Relaxed surfaces of HoHI2 (P63/mmc)

Miller indices refer to the conventional cell with roughly a = 4.0 Å, c = 16.6 Å. A slab's termination, or an adsorbate's site, needn't be the most stable one. Unless it was free, the lattice is the bulk crystal's, which may come from another functional.

A (0001) slab (2 H, 2 Ho and 4 I atoms), relaxed in r2SCAN:
8
Lattice="3.8994 0 0 -1.9497 3.377 0 0 0 26.9721" pbc="T T F"
I 1.95 1.126 7.308
Ho 0 0 9.429
H 0 2.251 9.43
I 1.95 1.126 11.551
I 0 2.251 15.421
Ho 0 0 17.543
H 1.95 1.126 17.542
I 0 2.251 19.664

A (0001) slab with CO added as an adsorbate (1 C, 6 H, 6 Ho, 12 I and 1 O atoms), relaxed in r2SCAN with the first 12 atoms held:
26
Lattice="0 6.7539 0 -5.8491 3.377 0 0 0 26.9721" pbc="T T F"
I -1.95 1.126 6.058
I -3.899 4.503 6.058
I 0 4.503 6.058
Ho 0 0 8.179
H -3.899 2.251 8.18
H 0 2.251 8.18
Ho -1.95 3.377 8.179
H -1.95 5.628 8.18
Ho -3.899 6.754 8.179
I -1.95 1.126 10.301
I -3.899 4.503 10.301
I 0 4.503 10.301
I -0.008 2.208 14.134
I -1.957 5.585 14.134
I -3.907 8.962 14.133
Ho -1.959 3.332 16.257
H -3.907 4.459 16.257
H -0.008 4.459 16.257
Ho -3.907 6.712 16.257
Ho -0.007 6.71 16.258
H -1.957 7.835 16.257
I -0.008 2.209 18.38
I -1.958 5.583 18.38
I -3.908 8.962 18.38
C -0.453 6.956 21.771
O -1.39 7.486 22.104

A (0001) slab (2 H, 2 Ho and 4 I atoms), relaxed in RPBE:
8
Lattice="3.8994 0 0 -1.9497 3.377 0 0 0 26.9997" pbc="T T F"
I 0 2.251 6.465
Ho 0 0 8.63
H 1.95 1.126 8.63
I 0 2.251 10.795
I 1.95 1.126 16.205
Ho 0 0 18.369
H 0 2.251 18.37
I 1.95 1.126 20.534

A (0001) slab with H added as an adsorbate (7 H, 6 Ho and 12 I atoms, net moment 1 μB), relaxed in RPBE with the first 15 atoms held:
25
Lattice="0 6.7539 0 -5.8491 3.377 0 0 0 26.9997" pbc="T T F"
I -3.899 2.251 5.215
I 0 2.251 5.215
I -1.95 5.628 5.215
Ho 0 0 7.38
H -1.95 1.126 7.38
Ho -1.95 3.377 7.38
H -3.899 4.503 7.38
H 0 4.503 7.38
Ho -3.899 6.754 7.38
I -3.899 2.251 9.545
I 0 2.251 9.545
I -1.95 5.628 9.545
I -1.95 1.126 14.955
I -3.899 4.503 14.955
I 0 4.503 14.955
H -3.897 2.261 17.148
Ho -1.945 3.378 17.119
H -5.839 5.625 17.148
H -1.948 5.629 17.133
Ho -3.896 6.758 17.119
Ho -0.003 6.752 17.124
H -5.712 3.46 19.158
I -2.048 1.19 19.32
I -5.842 7.764 19.319
I -3.736 4.597 19.364

A (0001) slab with H added as an adsorbate (7 H, 6 Ho and 12 I atoms, net moment 1 μB), relaxed in RPBE with the first 15 atoms held:
25
Lattice="0 6.7539 0 -5.8491 3.377 0 0 0 26.9997" pbc="T T F"
I -3.899 2.251 5.215
I 0 2.251 5.215
I -1.95 5.628 5.215
Ho 0 0 7.38
H -1.95 1.126 7.38
Ho -1.95 3.377 7.38
H -3.899 4.503 7.38
H 0 4.503 7.38
Ho -3.899 6.754 7.38
I -3.899 2.251 9.545
I 0 2.251 9.545
I -1.95 5.628 9.545
I -1.95 1.126 14.955
I -3.899 4.503 14.955
I 0 4.503 14.955
H -0.003 2.254 17.122
Ho -5.846 3.378 17.121
Ho -1.952 3.379 17.121
H -1.946 5.631 17.119
Ho -3.899 6.75 17.121
H -3.899 9.001 17.122
I -1.951 1.126 19.285
I -3.899 4.503 19.289
I 0 4.502 19.285
H -3.471 4.767 23.732

A (0001) slab with H added as an adsorbate (7 H, 6 Ho and 12 I atoms, net moment 0.3 μB), relaxed in RPBE with the first 15 atoms held:
25
Lattice="0 6.7539 0 -5.8491 3.377 0 0 0 26.9997" pbc="T T F"
I -3.899 2.251 5.215
I 0 2.251 5.215
I -1.95 5.628 5.215
Ho 0 0 7.38
H -1.95 1.126 7.38
Ho -1.95 3.377 7.38
H -3.899 4.503 7.38
H 0 4.503 7.38
Ho -3.899 6.754 7.38
I -3.899 2.251 9.545
I 0 2.251 9.545
I -1.95 5.628 9.545
I -1.95 1.126 14.955
I -3.899 4.503 14.955
I 0 4.503 14.955
H -3.913 8.997 16.74
Ho -1.8 3.464 17.166
H -5.848 5.627 17.166
H -1.95 5.63 17.166
Ho -3.902 6.59 17.162
Ho -0.143 6.834 17.162
H -3.867 2.272 17.53
I -1.984 1.145 19.366
I -3.9 4.464 19.367
I -5.814 7.9 19.366

A (0001) slab (2 H, 2 Ho and 4 I atoms), relaxed in r2SCAN+rVV10:
8
Lattice="3.8994 0 0 -1.9497 3.377 0 0 0 26.9529" pbc="T T F"
I 0 2.251 7.487
Ho 0 0 9.6
H 1.95 1.126 9.602
I 0 2.251 11.712
I 1.95 1.126 15.241
Ho 0 0 17.353
H 0 2.251 17.35
I 1.95 1.126 19.466

A (0001) slab (4 H, 4 Ho and 8 I atoms), relaxed in r2SCAN+rVV10 with the first 8 atoms held:
16
Lattice="3.8994 0 0 -1.9497 3.377 0 0 0 41.8563" pbc="T T F"
I 1.95 1.126 15.122
Ho 0 0 17.202
H 0 2.251 17.202
I 1.95 1.126 19.283
I 0 2.251 22.573
Ho 0 0 24.654
H 1.95 1.126 24.654
I 0 2.251 26.735
I 0 2.251 7.369
Ho 0 0 9.481
H 1.95 1.126 9.483
I 0 2.251 11.593
I 1.95 1.126 30.263
Ho 0 0 32.375
H 0 2.251 32.374
I 1.95 1.126 34.488

A (0001) slab (2 H, 2 Ho and 4 I atoms), relaxed in r2SCAN+rVV10:
8
Lattice="3.9523 0 0 -1.9761 3.4228 0 0 0 27.2379" pbc="T T F"
I 0 2.282 7.67
Ho 0 0 9.767
H 1.976 1.141 9.767
I 0 2.282 11.864
I 1.976 1.141 15.374
Ho 0 0 17.471
H 0 2.282 17.471
I 1.976 1.141 19.568

A (0001) slab with CO added as an adsorbate (1 C, 6 H, 6 Ho, 12 I and 1 O atoms), relaxed in r2SCAN+rVV10 with the first 12 atoms held:
26
Lattice="0 6.8455 0 -5.9284 3.4228 0 0 0 27.2379" pbc="T T F"
I -3.952 2.282 6.42
I 0 2.282 6.42
I -1.976 5.705 6.42
Ho 0 0 8.517
H -1.976 1.141 8.517
Ho -1.976 3.423 8.517
H -3.952 4.564 8.517
H 0 4.564 8.517
Ho -3.952 6.846 8.517
I -3.952 2.282 10.614
I 0 2.282 10.614
I -1.976 5.705 10.614
I -1.991 1.15 14.138
I -3.968 4.572 14.139
I -0.015 4.573 14.139
Ho -0.017 0.01 16.238
H -3.969 2.291 16.235
H -0.016 2.291 16.235
Ho -1.992 3.43 16.235
H -1.992 5.714 16.235
Ho -3.967 6.855 16.235
I -1.994 1.151 18.334
I -3.965 4.575 18.333
I -0.016 4.57 18.333
C -5.247 9.872 21.57
O -0.287 0.174 21.658

A (0001) slab (2 H, 2 Ho and 4 I atoms), relaxed in RPBE:
8
Lattice="3.9523 0 0 -1.9761 3.4228 0 0 0 27.2657" pbc="T T F"
I 1.976 1.141 6.638
Ho 0 0 8.787
H 0 2.282 8.788
I 1.976 1.141 10.937
I 0 2.282 16.329
Ho 0 0 18.479
H 1.976 1.141 18.478
I 0 2.282 20.628

A (0001) slab with H added as an adsorbate (7 H, 6 Ho and 12 I atoms, net moment 1 μB), relaxed in RPBE with the first 15 atoms held:
25
Lattice="0 6.8455 0 -5.9284 3.4228 0 0 0 27.2657" pbc="T T F"
I -1.976 1.141 5.388
I -3.952 4.564 5.388
I 0 4.564 5.388
Ho 0 0 7.537
H -3.952 2.282 7.538
H 0 2.282 7.538
Ho -1.976 3.423 7.537
H -1.976 5.705 7.538
Ho -3.952 6.846 7.537
I -1.976 1.141 9.687
I -3.952 4.564 9.687
I 0 4.564 9.687
I -3.952 2.282 15.079
I 0 2.282 15.079
I -1.976 5.705 15.079
Ho -1.979 3.426 17.224
H -3.962 4.569 17.248
H -0.005 4.569 17.245
Ho -3.955 6.85 17.225
Ho 0 6.845 17.239
H -1.971 1.143 17.254
H -0.051 0.132 19.293
I -3.851 2.227 19.403
I -0.005 2.466 19.442
I -2.094 5.642 19.414

A (0001) slab with H added as an adsorbate (7 H, 6 Ho and 12 I atoms, net moment 1 μB), relaxed in RPBE with the first 15 atoms held:
25
Lattice="0 6.8455 0 -5.9284 3.4228 0 0 0 27.2657" pbc="T T F"
I -1.976 1.141 5.388
I -3.952 4.564 5.388
I 0 4.564 5.388
Ho 0 0 7.537
H -3.952 2.282 7.538
H 0 2.282 7.538
Ho -1.976 3.423 7.537
H -1.976 5.705 7.538
Ho -3.952 6.846 7.537
I -1.976 1.141 9.687
I -3.952 4.564 9.687
I 0 4.564 9.687
I -3.952 2.282 15.079
I 0 2.282 15.079
I -1.976 5.705 15.079
Ho 0 0.001 17.23
H -1.977 1.141 17.232
Ho -1.975 3.423 17.229
H -3.951 4.563 17.228
H 0 4.564 17.227
Ho -3.953 6.845 17.229
I -3.952 2.282 19.38
I 0 2.282 19.38
I -1.976 5.705 19.38
H -5.507 5.97 23.904

A (0001) slab with H added as an adsorbate (7 H, 6 Ho and 12 I atoms, net moment 0.3 μB), relaxed in RPBE with the first 15 atoms held:
25
Lattice="0 6.8455 0 -5.9284 3.4228 0 0 0 27.2657" pbc="T T F"
I -1.976 1.141 5.388
I -3.952 4.564 5.388
I 0 4.564 5.388
Ho 0 0 7.537
H -3.952 2.282 7.538
H 0 2.282 7.538
Ho -1.976 3.423 7.537
H -1.976 5.705 7.538
Ho -3.952 6.846 7.537
I -1.976 1.141 9.687
I -3.952 4.564 9.687
I 0 4.564 9.687
I -3.952 2.282 15.079
I 0 2.282 15.079
I -1.976 5.705 15.079
H -1.99 7.978 16.849
Ho -5.766 3.333 17.277
Ho -1.974 3.609 17.278
H -3.952 4.563 17.288
H -0.001 4.565 17.288
Ho -4.119 6.75 17.276
H -1.952 1.156 17.636
I -3.904 2.254 19.461
I -0.05 2.254 19.473
I -1.977 5.762 19.46

A (0001) slab (4 H, 4 Ho and 8 I atoms), relaxed in r2SCAN+rVV10 with the first 8 atoms held:
16
Lattice="3.9523 0 0 -1.9761 3.4228 0 0 0 42.6466" pbc="T T F"
I 1.976 1.141 15.374
Ho 0 0 17.471
H 0 2.282 17.471
I 1.976 1.141 19.568
I 0 2.282 23.079
Ho 0 0 25.176
H 1.976 1.141 25.176
I 0 2.282 27.272
I 0 2.282 7.67
Ho 0 0 9.767
H 1.976 1.141 9.767
I 0 2.282 11.864
I 1.976 1.141 30.783
Ho 0 0 32.88
H 0 2.282 32.88
I 1.976 1.141 34.977
